Relaxed structures from a DFT study of a vacancy of Sc in Sc2O3 (Ia-3)

They can include metastable forms and reference structures, such as a clean host or a free molecule. Learned potentials proposed many of the starting structures, and made any amorphous part.

A periodic cell (O96Sc63, net moment 1 μB), relaxed in HSE06:
159
Lattice="0 9.8249 9.8249 -9.8249 -9.8249 0 0 -9.8249 9.8249" pbc="T T T"
O -1.513 -1.16 1.063
O -3.83 -3.394 1.165
O -6.058 -5.972 1.535
Sc -0.344 0.026 2.444
Sc -7.416 -7.297 2.471
Sc -4.547 -4.912 2.456
Sc -2.454 -2.446 2.454
O -8.649 -8.802 3.42
O -6.058 -3.853 3.378
O -3.732 -1.048 3.398
O -3.83 -6.431 3.748
O -5.965 -8.326 3.757
O -3.376 -3.735 3.849
O -1.063 -1.462 3.752
O -1.511 1.289 3.81
O -8.316 -6.177 3.974
Sc -9.705 -7.418 4.622
Sc -4.93 -2.46 4.556
Sc -7.448 -4.551 4.835
Sc -7.343 -9.487 4.907
Sc -2.458 -5.261 4.916
Sc -2.457 -0.327 4.903
Sc -4.926 -7.358 5.259
Sc 0 -2.446 5.27
O -1.106 3.448 5.938
O -8.308 -10.994 5.982
O -3.409 -8.656 5.979
O -6.421 -6.075 5.993
O -1.518 -3.737 6.023
O -3.393 1.176 5.972
O -8.757 -8.325 6.104
O -1.07 -6.424 6.075
O -5.992 -3.385 6.069
O -3.823 -1.508 6.08
O -8.674 -13.662 6.436
O -6.085 -8.754 6.437
O -3.746 -5.975 6.43
O -1.167 -1.064 6.439
O -8.679 -3.841 6.462
Sc -5.3 -4.908 7.326
Sc -7.358 -12.297 7.369
Sc -9.466 -9.825 7.369
Sc -4.575 -9.825 7.369
Sc -7.358 -7.353 7.369
Sc -2.459 -7.386 7.351
Sc -0.358 -4.928 7.383
Sc -7.371 -2.459 7.363
Sc -2.457 -2.443 7.375
Sc -4.56 0 7.369
Sc -2.457 2.443 7.363
Sc -0.358 4.928 7.355
O -8.679 -15.809 8.275
O -6.085 -10.896 8.301
O -1.177 -8.775 8.296
O -8.674 -5.988 8.302
O -3.764 -3.853 8.291
O -6.062 -1.074 8.317
O -1.167 1.064 8.299
O -8.757 -11.325 8.634
O -6.421 -13.574 8.745
O -3.858 -8.313 8.651
O -6 -6.424 8.658
O -1.546 -6.103 8.736
O -8.752 -1.525 8.667
O -3.823 1.509 8.658
O -1.518 3.737 8.714
O -1.07 6.424 8.663
O -3.409 -10.994 8.759
O -8.308 -8.656 8.756
O -6.427 -3.748 8.761
O -1.106 -3.448 8.8
O -3.393 -1.176 8.766
Sc -9.795 -17.205 9.466
Sc -4.926 -12.292 9.479
Sc -4.922 -2.455 9.478
Sc 0 2.446 9.467
Sc -2.561 -4.649 9.721
Sc -7.343 -10.163 9.831
Sc -2.454 -9.486 9.791
Sc -7.387 -5.259 9.822
Sc -7.363 -0.345 9.825
Sc -2.457 0.327 9.835
Sc -2.458 5.262 9.822
Sc -7.448 -15.099 9.903
Sc -9.705 -12.232 10.116
Sc -4.962 -7.384 10.149
Sc -4.93 2.46 10.182
Sc 0.001 7.374 10.175
O -8.316 -13.473 10.764
O -8.61 -16.48 10.858
O -6.443 -8.653 10.898
O -3.47 -6.112 10.852
O -8.315 -3.747 10.896
O -1.511 -1.289 10.928
O -6.399 1.147 10.894
O -3.376 3.735 10.889
O -5.965 -11.324 10.981
O -1.106 -8.304 10.973
O -8.776 -6.43 10.987
O -3.766 -3.421 10.995
O -5.974 -1.546 10.998
O -1.063 1.462 10.986
O -8.649 -10.848 11.318
O -3.766 -8.77 11.324
O -6.099 -5.973 11.345
O -8.659 -1.062 11.339
O -3.731 1.048 11.34
O -1.167 5.987 11.345
O -1.388 -4.425 11.848
Sc -2.536 -7.444 12.184
Sc -7.416 -12.353 12.267
Sc -5.287 -9.853 12.288
Sc -7.384 -7.367 12.284
Sc -9.485 -4.912 12.281
Sc -4.577 -4.912 12.281
Sc -7.384 -2.458 12.278
Sc -5.287 0.028 12.274
Sc -0.344 -0.026 12.294
Sc -2.454 2.446 12.284
Sc -2.536 -2.381 12.379
O -1.388 -5.399 12.714
O -8.659 -8.763 13.224
O -6.099 -3.852 13.218
O -3.766 -1.055 13.238
O -1.167 3.838 13.218
O -5.974 -8.279 13.565
O -3.766 -6.404 13.567
O -8.776 -3.395 13.575
O -1.106 -1.521 13.59
O -8.61 -12.994 13.705
O -6.399 -10.971 13.668
O -8.315 -6.078 13.667
O -3.47 -3.713 13.711
O -6.444 -1.172 13.665
O -1.513 1.16 13.675
Sc -4.962 -2.441 14.414
Sc 0.001 2.451 14.388
Sc -7.363 -9.48 14.737
Sc -7.387 -4.566 14.741
Sc -2.561 -5.176 14.842
Sc -2.454 -0.339 14.772
Sc -9.795 -12.27 15.097
Sc -4.922 -7.37 15.084
O -8.294 -10.964 15.84
O -6.427 -6.077 15.802
O -1.546 -3.722 15.827
O -8.752 -8.3 15.896
O -6 -3.401 15.904
O -3.858 -1.512 15.912
O -6.062 -8.751 16.246
O -3.763 -5.972 16.272
O -1.177 -1.049 16.266
Sc -9.462 -9.825 17.194
Sc -7.371 -7.365 17.2
Sc -5.3 -4.916 17.236
Sc -2.459 -2.439 17.211
O -3.746 -3.85 18.133
O -8.294 -8.686 18.547
O -5.992 -6.44 18.494

A periodic cell (O96Sc63, charge -3), relaxed in HSE06:
159
Lattice="0 9.8249 9.8249 -9.8249 -9.8249 0 0 -9.8249 9.8249" pbc="T T T"
O -1.5 -1.159 1.08
O -3.83 -3.366 1.223
O -6.07 -5.967 1.523
Sc -0.344 0.001 2.449
Sc -7.359 -7.358 2.466
Sc -4.535 -4.896 2.453
Sc -2.444 -2.452 2.451
O -8.647 -8.748 3.399
O -6.067 -3.837 3.4
O -3.746 -1.056 3.405
O -5.968 -8.302 3.756
O -3.838 -6.424 3.758
O -1.059 -1.503 3.76
O -1.517 1.16 3.844
O -8.303 -6.069 3.858
O -3.389 -3.741 3.869
Sc -4.909 -2.454 4.556
Sc -0.005 2.453 4.56
Sc -7.345 -9.469 4.925
Sc -2.455 -5.268 4.917
Sc -7.373 -4.534 4.928
Sc -2.457 -0.352 4.91
Sc -9.823 -12.281 5.265
Sc -4.897 -7.372 5.291
O -8.319 -10.991 5.969
O -3.368 -8.602 5.996
O -6.425 -6.066 5.988
O -1.52 -3.743 5.985
O -3.41 1.153 5.97
O -8.747 -8.315 6.075
O -1.057 -6.419 6.079
O -5.956 -3.388 6.083
O -3.841 -1.519 6.081
O -1.093 3.314 6.068
O -8.673 -13.679 6.416
O -6.076 -8.734 6.442
O -3.742 -5.955 6.436
O -1.169 -1.072 6.432
O -8.603 -3.829 6.458
Sc -0.374 4.969 7.342
Sc -7.364 -12.294 7.365
Sc -4.54 -9.881 7.395
Sc -9.469 -9.829 7.367
Sc -7.369 -7.368 7.369
Sc -2.453 -7.374 7.382
Sc -5.27 -4.908 7.371
Sc -0.353 -4.914 7.369
Sc -2.457 -2.456 7.369
Sc -7.375 -2.443 7.373
Sc -4.561 0.003 7.368
Sc -2.461 2.462 7.356
O -8.666 -15.805 8.309
O -6.136 -10.908 8.28
O -1.16 -8.744 8.325
O -8.663 -6.003 8.295
O -3.745 -3.84 8.306
O -6.066 -1.058 8.322
O -1.171 1.044 8.301
O -6.512 -13.582 8.733
O -8.782 -11.348 8.654
O -8.313 -8.67 8.75
O -3.821 -8.226 8.67
O -5.991 -6.421 8.663
O -1.073 -3.393 8.657
O -8.745 -1.499 8.666
O -3.857 1.507 8.658
O -1.546 3.69 8.742
O -1.504 -6.065 8.767
O -6.42 -3.745 8.769
O -3.394 -1.168 8.753
O -0.881 6.238 8.781
O -3.588 -10.868 8.944
Sc -0.016 2.46 9.447
Sc -4.857 -12.307 9.452
Sc 0 -7.376 9.482
Sc -4.916 -2.455 9.473
Sc -7.373 -15.089 9.821
Sc -7.365 -10.202 9.809
Sc -2.484 -9.489 9.815
Sc -7.394 -5.268 9.812
Sc -2.457 -4.56 9.827
Sc -7.376 -0.343 9.825
Sc -2.459 0.357 9.821
Sc -2.431 5.286 9.769
Sc -4.909 -7.365 10.177
Sc -0.005 -2.457 10.181
Sc -4.9 2.481 10.181
Sc -0.011 7.342 10.16
O -8.317 -13.575 10.903
O -6.435 -8.668 10.88
O -3.397 -6.071 10.894
O -8.291 -3.754 10.911
O -1.525 -1.17 10.868
O -6.427 1.18 10.901
O -3.383 3.75 10.916
O -8.749 -16.25 11.004
O -6.004 -11.354 10.988
O -1.056 -8.296 11.01
O -8.771 -6.434 10.981
O -3.855 -3.409 10.978
O -5.982 -1.515 10.984
O -1.076 1.513 10.979
O -8.671 -10.899 11.337
O -6.092 -5.988 11.339
O -1.167 -3.856 11.332
O -3.751 1.079 11.334
O -3.756 -8.738 11.359
O -8.641 -1.055 11.353
O -1.156 6.005 11.424
Sc -9.47 -14.724 12.305
Sc -7.369 -12.281 12.281
Sc -5.269 -9.837 12.257
Sc -7.379 -7.378 12.271
Sc -2.457 -7.368 12.281
Sc -9.473 -4.907 12.285
Sc -4.57 -4.912 12.289
Sc -7.369 -2.456 12.281
Sc -2.47 -2.46 12.287
Sc -5.266 -0.004 12.278
Sc -0.379 -0.015 12.285
Sc -2.457 2.457 12.281
O -3.758 -1.092 13.139
O -8.669 -8.77 13.215
O -1.158 -5.998 13.203
O -6.098 -3.857 13.209
O -1.163 3.835 13.229
O -1.084 -1.545 13.515
O -8.735 -13.207 13.575
O -5.99 -8.311 13.558
O -3.858 -6.44 13.553
O -8.757 -3.396 13.578
O -1.53 1.163 13.647
O -6.422 -10.987 13.659
O -8.312 -6.091 13.661
O -3.414 -3.753 13.657
O -6.447 -1.157 13.651
Sc -4.903 -2.428 14.402
Sc -0.013 2.432 14.382
Sc -7.366 -9.472 14.742
Sc -2.429 -5.248 14.748
Sc -7.362 -4.569 14.737
Sc -2.483 -0.372 14.794
Sc -4.913 -7.361 15.081
Sc -0.057 -2.429 15.111
O -1.325 -3.869 15.617
O -8.227 -10.979 15.829
O -6.441 -6.097 15.793
O -4.032 -1.324 15.781
O -8.74 -8.29 15.895
O -5.993 -3.412 15.897
O -1.044 -0.88 16.063
O -3.754 -5.992 16.237
O -6.073 -8.756 16.253
Sc -9.49 -9.835 17.166
Sc -7.369 -7.368 17.194
Sc -5.249 -4.901 17.221
O -3.869 -4.031 18.325
O -5.999 -6.446 18.492
O -8.298 -8.64 18.595

A periodic cell (O96Sc63, net moment 1 μB), relaxed in DD-r2SCAN (23.5% exact exchange):
159
Lattice="0 9.7988 9.7988 -9.7988 -9.7988 0 0 -9.7988 9.7988" pbc="T T T"
O -1.506 -1.157 1.059
O -3.816 -3.385 1.162
O -6.037 -5.956 1.53
Sc -2.444 -2.439 2.448
Sc -0.337 0.026 2.436
Sc -7.391 -7.278 2.465
Sc -4.532 -4.899 2.45
O -8.623 -8.778 3.411
O -6.037 -3.843 3.37
O -3.718 -1.044 3.388
O -5.946 -8.302 3.747
O -3.816 -6.414 3.739
O -1.055 -1.459 3.741
O -3.362 -3.724 3.84
O -1.505 1.286 3.802
O -8.29 -6.159 3.962
Sc -4.912 -2.452 4.545
Sc -9.68 -7.395 4.608
Sc -7.423 -4.541 4.823
Sc -7.322 -9.462 4.895
Sc -2.447 -5.245 4.904
Sc -2.446 -0.324 4.89
Sc -4.909 -7.338 5.244
Sc -9.796 -12.238 5.254
O -1.099 3.438 5.924
O -8.281 -10.965 5.966
O -3.398 -8.633 5.963
O -6.402 -6.058 5.975
O -1.51 -3.727 6.007
O -3.379 1.174 5.956
O -8.732 -8.302 6.087
O -1.062 -6.407 6.06
O -5.971 -3.375 6.054
O -3.81 -1.505 6.064
O -8.647 -13.626 6.419
O -6.067 -8.73 6.421
O -3.732 -5.958 6.414
O -8.65 -3.831 6.446
O -1.161 -1.06 6.422
Sc -9.44 -9.799 7.35
Sc -4.562 -9.799 7.35
Sc -2.449 -7.367 7.332
Sc -7.336 -7.333 7.348
Sc -5.279 -4.895 7.308
Sc -7.347 -2.452 7.344
Sc -4.546 0 7.35
Sc -2.447 2.438 7.343
Sc -0.351 4.914 7.335
Sc -7.336 -12.265 7.351
Sc -0.351 -4.914 7.364
Sc -2.447 -2.437 7.357
O -8.65 -15.766 8.253
O -6.067 -10.867 8.278
O -1.171 -8.752 8.274
O -8.647 -5.971 8.28
O -3.749 -3.843 8.269
O -6.042 -1.07 8.295
O -1.161 1.06 8.278
O -8.732 -11.296 8.612
O -3.845 -8.29 8.628
O -5.98 -6.407 8.635
O -8.725 -1.521 8.644
O -3.81 1.505 8.635
O -1.062 6.407 8.639
O -6.402 -13.54 8.724
O -3.398 -10.965 8.736
O -8.281 -8.632 8.733
O -1.538 -6.088 8.714
O -6.406 -3.737 8.739
O -3.379 -1.174 8.743
O -1.51 3.727 8.693
O -1.099 -3.438 8.775
Sc -9.766 -17.159 9.443
Sc -9.796 -7.36 9.445
Sc -4.909 -12.26 9.456
Sc -4.904 -2.449 9.456
Sc -2.548 -4.638 9.699
Sc -7.322 -10.136 9.804
Sc -2.445 -9.463 9.766
Sc -7.364 -5.243 9.795
Sc -7.339 -0.342 9.8
Sc -2.446 0.324 9.809
Sc -2.447 5.245 9.796
Sc -7.423 -15.057 9.876
Sc -9.68 -12.202 10.092
Sc -4.945 -7.365 10.121
Sc -9.794 -2.444 10.146
Sc -4.912 2.453 10.154
O -8.29 -13.438 10.737
O -8.588 -16.433 10.833
O -3.454 -6.095 10.825
O -6.424 -8.63 10.868
O -1.099 -8.282 10.944
O -8.289 -3.737 10.867
O -1.505 -1.285 10.898
O -6.381 1.145 10.867
O -3.362 3.724 10.859
O -5.946 -11.295 10.952
O -8.749 -6.413 10.959
O -3.751 -3.411 10.967
O -5.953 -1.542 10.97
O -1.055 1.459 10.958
O -8.623 -10.819 11.289
O -3.752 -8.747 11.294
O -6.078 -5.957 11.315
O -8.632 -1.059 11.31
O -3.718 1.044 11.311
O -1.161 5.97 11.315
O -1.377 -4.414 11.816
Sc -7.391 -12.319 12.234
Sc -2.524 -7.421 12.153
Sc -9.457 -4.899 12.249
Sc -4.563 -4.899 12.249
Sc -7.36 -2.451 12.246
Sc -5.268 0.027 12.243
Sc -5.268 -9.826 12.255
Sc -7.36 -7.348 12.252
Sc -2.524 -2.377 12.345
Sc -0.337 -0.026 12.264
Sc -2.444 2.439 12.252
O -1.377 -5.384 12.682
O -8.632 -8.74 13.189
O -6.078 -3.842 13.183
O -3.752 -1.052 13.204
O -1.161 3.829 13.183
O -5.953 -8.257 13.528
O -3.751 -6.388 13.532
O -8.749 -3.385 13.539
O -6.381 -10.944 13.632
O -8.289 -6.062 13.631
O -1.099 -1.517 13.554
O -6.424 -1.169 13.63
O -1.506 1.157 13.64
O -8.588 -12.963 13.666
O -3.454 -3.703 13.673
Sc -9.794 -7.354 14.352
Sc -4.945 -2.434 14.377
Sc -7.339 -9.457 14.698
Sc -7.364 -4.556 14.703
Sc -2.445 -0.336 14.732
Sc -2.548 -5.161 14.799
Sc -4.904 -7.35 15.042
Sc -9.766 -12.237 15.055
O -8.269 -10.935 15.797
O -6.406 -6.061 15.759
O -1.538 -3.711 15.784
O -8.725 -8.277 15.854
O -5.98 -3.392 15.863
O -3.845 -1.509 15.87
O -6.042 -8.729 16.203
O -3.749 -5.956 16.229
O -1.171 -1.046 16.224
Sc -9.435 -9.799 17.148
Sc -7.347 -7.347 17.155
Sc -5.279 -4.904 17.19
Sc -2.449 -2.432 17.166
O -3.732 -3.841 18.084
O -5.971 -6.424 18.444
O -8.269 -8.662 18.5

A periodic cell (O96Sc63, charge -3), relaxed in DD-r2SCAN (23.5% exact exchange):
159
Lattice="0 9.7988 9.7988 -9.7988 -9.7988 0 0 -9.7988 9.7988" pbc="T T T"
O -1.496 -1.154 1.079
O -3.821 -3.358 1.219
O -6.054 -5.95 1.519
Sc -4.525 -4.884 2.446
Sc -2.439 -2.444 2.445
Sc -0.34 0.001 2.444
Sc -7.339 -7.339 2.461
O -8.623 -8.726 3.391
O -6.052 -3.828 3.392
O -3.736 -1.053 3.396
O -5.951 -8.281 3.746
O -3.829 -6.408 3.748
O -1.055 -1.5 3.75
O -8.281 -6.053 3.849
O -1.513 1.157 3.835
O -3.379 -3.731 3.86
Sc -4.896 -2.448 4.547
Sc -0.005 2.447 4.551
Sc -7.324 -9.447 4.913
Sc -2.448 -5.253 4.904
Sc -7.354 -4.524 4.916
Sc -2.45 -0.349 4.898
Sc -9.797 -12.249 5.249
Sc -4.884 -7.353 5.275
O -8.296 -10.963 5.952
O -3.358 -8.58 5.979
O -6.408 -6.051 5.971
O -1.516 -3.734 5.969
O -3.4 1.15 5.955
O -8.725 -8.294 6.059
O -1.053 -6.403 6.064
O -5.94 -3.379 6.069
O -3.831 -1.516 6.065
O -1.09 3.306 6.053
O -8.65 -13.643 6.399
O -6.059 -8.712 6.427
O -3.731 -5.94 6.42
O -8.581 -3.82 6.441
O -1.166 -1.069 6.416
Sc -7.344 -12.26 7.344
Sc -9.446 -9.803 7.347
Sc -7.35 -7.349 7.35
Sc -2.45 -2.45 7.35
Sc -4.551 0.002 7.349
Sc -2.456 2.455 7.338
Sc -0.374 4.954 7.322
Sc -4.527 -9.854 7.377
Sc -2.444 -7.355 7.361
Sc -5.253 -4.896 7.352
Sc -0.35 -4.902 7.35
Sc -7.355 -2.438 7.355
O -8.642 -15.763 8.287
O -6.119 -10.878 8.258
O -1.155 -8.72 8.304
O -8.64 -5.986 8.272
O -3.734 -3.831 8.283
O -6.05 -1.055 8.3
O -1.17 1.04 8.279
O -8.76 -11.32 8.63
O -3.811 -8.205 8.646
O -5.975 -6.405 8.64
O -1.07 -3.384 8.634
O -8.721 -1.495 8.645
O -3.848 1.503 8.636
O -6.494 -13.545 8.71
O -8.291 -8.647 8.728
O -1.5 -6.049 8.744
O -6.403 -3.736 8.747
O -3.384 -1.166 8.73
O -1.542 3.681 8.72
O -0.878 6.224 8.757
O -3.575 -10.842 8.922
Sc -4.845 -12.276 9.426
Sc -0.017 2.453 9.424
Sc 0 -7.355 9.459
Sc -4.902 -2.449 9.45
Sc -2.423 5.272 9.744
Sc -7.353 -15.047 9.795
Sc -7.346 -10.174 9.783
Sc -2.475 -9.465 9.79
Sc -7.375 -5.252 9.786
Sc -2.451 -4.551 9.801
Sc -7.355 -0.34 9.8
Sc -2.453 0.353 9.795
Sc -4.896 -7.346 10.148
Sc -0.01 7.325 10.133
Sc -0.004 -2.452 10.152
Sc -4.887 2.475 10.152
O -6.419 -8.645 10.85
O -1.521 -1.169 10.839
O -8.294 -13.539 10.874
O -3.388 -6.056 10.864
O -8.269 -3.744 10.882
O -3.845 -3.4 10.949
O -6.409 1.177 10.872
O -3.373 3.74 10.886
O -8.726 -16.207 10.976
O -5.987 -11.326 10.958
O -1.052 -8.274 10.982
O -8.749 -6.418 10.953
O -5.965 -1.512 10.956
O -1.072 1.508 10.951
O -8.648 -10.87 11.307
O -3.745 -8.716 11.329
O -6.077 -5.972 11.308
O -1.164 -3.847 11.303
O -8.617 -1.051 11.324
O -3.74 1.075 11.304
O -1.154 5.989 11.393
Sc -7.35 -12.249 12.249
Sc -5.252 -9.812 12.224
Sc -7.36 -7.36 12.238
Sc -2.45 -7.349 12.249
Sc -7.35 -2.45 12.249
Sc -5.249 -0.004 12.246
Sc -2.45 2.45 12.249
Sc -9.447 -14.685 12.274
Sc -9.451 -4.895 12.252
Sc -4.56 -4.901 12.255
Sc -2.462 -2.456 12.254
Sc -0.376 -0.016 12.253
O -3.747 -1.089 13.105
O -8.646 -8.748 13.18
O -1.156 -5.982 13.169
O -6.082 -3.848 13.174
O -1.16 3.824 13.193
O -8.713 -13.172 13.54
O -5.973 -8.29 13.522
O -3.849 -6.425 13.516
O -8.735 -3.388 13.542
O -1.08 -1.542 13.48
O -6.405 -10.958 13.624
O -8.29 -6.076 13.626
O -3.405 -3.745 13.62
O -6.43 -1.156 13.616
O -1.528 1.159 13.612
Sc -0.014 2.424 14.346
Sc -4.891 -2.426 14.365
Sc -7.347 -9.45 14.703
Sc -2.426 -5.233 14.708
Sc -7.344 -4.56 14.697
Sc -2.478 -0.373 14.754
Sc -4.901 -7.343 15.038
Sc -0.056 -2.423 15.072
O -1.326 -3.857 15.576
O -6.425 -6.082 15.75
O -4.023 -1.325 15.741
O -8.206 -10.952 15.788
O -8.717 -8.269 15.854
O -5.979 -3.404 15.853
O -1.043 -0.878 16.024
O -6.057 -8.734 16.211
O -3.746 -5.978 16.194
Sc -9.466 -9.809 17.124
Sc -7.35 -7.349 17.148
Sc -5.234 -4.89 17.173
O -3.857 -4.022 18.273
O -5.983 -6.43 18.443
O -8.274 -8.617 18.547

A periodic cell (O96Sc63, net moment 1 μB), relaxed in r2SCAN:
159
Lattice="0 9.8338 9.8338 -9.8338 -9.8338 0 0 -9.8338 9.8338" pbc="T T T"
O -1.511 -1.163 1.061
O -3.832 -3.396 1.168
O -6.061 -5.975 1.536
Sc -0.34 0.027 2.445
Sc -7.418 -7.303 2.473
Sc -4.547 -4.917 2.459
Sc -2.452 -2.447 2.457
O -8.651 -8.81 3.42
O -6.061 -3.859 3.382
O -3.729 -1.046 3.4
O -3.832 -6.438 3.75
O -5.964 -8.332 3.759
O -1.057 -1.465 3.753
O -1.512 1.29 3.817
O -3.374 -3.736 3.856
O -8.324 -6.175 3.971
Sc -9.716 -7.42 4.623
Sc -4.929 -2.461 4.56
Sc -7.45 -4.554 4.84
Sc -7.348 -9.495 4.911
Sc -2.456 -5.265 4.921
Sc -2.454 -0.326 4.907
Sc -9.831 -12.282 5.275
Sc -4.927 -7.365 5.264
O -1.101 3.45 5.949
O -8.311 -11.006 5.987
O -3.409 -8.662 5.981
O -6.426 -6.082 5.993
O -1.516 -3.738 6.025
O -3.391 1.18 5.975
O -8.766 -8.329 6.108
O -1.064 -6.431 6.084
O -5.991 -3.386 6.076
O -3.825 -1.511 6.087
O -8.677 -13.678 6.443
O -6.09 -8.764 6.444
O -3.744 -5.977 6.437
O -1.167 -1.061 6.445
O -8.679 -3.847 6.469
Sc -5.3 -4.913 7.334
Sc -7.362 -12.309 7.377
Sc -9.473 -9.834 7.376
Sc -4.577 -9.834 7.376
Sc -7.362 -7.359 7.375
Sc -2.458 -7.393 7.358
Sc -0.355 -4.932 7.391
Sc -7.373 -2.461 7.37
Sc -2.455 -2.446 7.382
Sc -4.56 0 7.376
Sc -2.455 2.446 7.369
Sc -0.355 4.932 7.361
O -8.679 -15.82 8.283
O -6.09 -10.904 8.308
O -1.176 -8.786 8.302
O -8.677 -5.99 8.309
O -3.761 -3.86 8.298
O -6.065 -1.072 8.324
O -1.167 1.061 8.307
O -8.766 -11.338 8.644
O -3.86 -8.319 8.657
O -5.999 -6.431 8.663
O -1.543 -6.111 8.748
O -8.759 -1.527 8.673
O -3.825 1.511 8.665
O -1.516 3.738 8.726
O -1.064 6.431 8.668
O -6.426 -13.586 8.759
O -3.409 -11.006 8.77
O -8.311 -8.662 8.765
O -6.429 -3.75 8.772
O -1.101 -3.45 8.803
O -3.391 -1.18 8.777
Sc -9.801 -17.221 9.473
Sc -4.927 -12.303 9.488
Sc -9.831 -7.386 9.477
Sc -4.921 -2.458 9.488
Sc -2.555 -4.653 9.735
Sc -7.348 -10.173 9.841
Sc -2.453 -9.495 9.8
Sc -7.391 -5.263 9.831
Sc -7.365 -0.345 9.835
Sc -2.454 0.326 9.845
Sc -2.456 5.265 9.831
Sc -7.45 -15.114 9.912
Sc -9.716 -12.247 10.129
Sc -4.962 -7.39 10.158
Sc -9.829 -2.452 10.184
Sc -4.929 2.461 10.191
O -8.324 -13.492 10.78
O -8.622 -16.492 10.874
O -6.447 -8.659 10.906
O -3.469 -6.118 10.86
O -8.318 -3.748 10.903
O -1.512 -1.29 10.934
O -6.404 1.151 10.903
O -3.374 3.736 10.896
O -5.964 -11.336 10.993
O -1.098 -8.312 10.983
O -8.783 -6.437 11
O -3.767 -3.422 11.009
O -5.972 -1.549 11.01
O -1.057 1.465 10.999
O -8.651 -10.858 11.331
O -3.763 -8.779 11.335
O -6.103 -5.975 11.356
O -8.661 -1.06 11.351
O -3.729 1.046 11.352
O -1.167 5.989 11.356
O -1.386 -4.419 11.852
Sc -2.529 -7.446 12.195
Sc -7.418 -12.365 12.278
Sc -5.287 -9.861 12.299
Sc -7.387 -7.373 12.296
Sc -9.49 -4.917 12.293
Sc -4.577 -4.917 12.293
Sc -7.387 -2.461 12.29
Sc -5.287 0.027 12.286
Sc -0.34 -0.027 12.306
Sc -2.452 2.448 12.295
Sc -2.529 -2.387 12.391
O -1.386 -5.415 12.734
O -8.661 -8.774 13.235
O -6.103 -3.858 13.23
O -1.167 3.845 13.23
O -3.763 -1.055 13.25
O -5.972 -8.285 13.575
O -3.767 -6.412 13.577
O -8.783 -3.397 13.586
O -1.098 -1.522 13.603
O -8.622 -13.009 13.712
O -6.404 -10.984 13.683
O -8.318 -6.086 13.683
O -3.468 -3.716 13.726
O -6.447 -1.174 13.68
O -1.511 1.163 13.691
Sc -9.829 -7.381 14.402
Sc -4.962 -2.443 14.428
Sc -7.365 -9.489 14.751
Sc -7.391 -4.571 14.755
Sc -2.453 -0.339 14.785
Sc -2.555 -5.181 14.85
Sc -9.801 -12.281 15.112
Sc -4.921 -7.376 15.098
O -6.429 -6.084 15.814
O -1.543 -3.722 15.838
O -8.296 -10.976 15.851
O -8.759 -8.306 15.913
O -5.999 -3.403 15.923
O -3.86 -1.514 15.929
O -6.066 -8.762 16.262
O -3.761 -5.974 16.287
O -1.176 -1.048 16.284
Sc -9.467 -9.834 17.21
Sc -7.373 -7.372 17.215
Sc -2.458 -2.441 17.228
Sc -5.3 -4.921 17.252
O -3.744 -3.857 18.149
O -5.991 -6.447 18.51
O -8.296 -8.691 18.569
